Relaxed surfaces of O11Mg8Ti8Hg4 (R-3m)

Miller indices refer to the conventional cell with roughly a = 3.0 Å, c = 150.0 Å. A slab's termination, or an adsorbate's site, needn't be the most stable one. Unless it was free, the lattice is the bulk crystal's, which may come from another functional.

A (0001) slab (4 Hg, 8 Mg, 11 O and 8 Ti atoms), relaxed in r2SCAN with the first 27 atoms held:
31
Lattice="2.9884 0 0 -1.4942 2.588 0 0 0 61.3617" pbc="T T F"
Ti 0 1.725 12.673
Ti 1.494 0.863 14.863
O 0 0 16.171
Ti 0 1.725 17.454
Ti 1.494 0.863 19.637
O 0 0 21.012
Mg 0 1.725 22.199
O 1.494 0.863 23.412
Mg 0 0 24.623
O 0 1.725 25.835
Mg 1.494 0.863 27.046
O 0 0 28.258
Mg 0 1.725 29.469
O 1.494 0.863 30.681
Mg 0 0 31.892
O 0 1.725 33.104
Mg 1.494 0.863 34.315
O 0 0 35.527
Mg 0 1.725 36.738
O 1.494 0.863 37.95
Mg 0 0 39.163
O 0 1.725 40.35
Ti 1.494 0.863 41.724
Ti 0 0 43.908
O 0 1.725 45.191
Ti 1.494 0.863 46.499
Ti 0 0 48.689
Hg 0 0 7.248
Hg 0 0 10.232
Hg 0 1.725 51.13
Hg 0 1.725 54.114
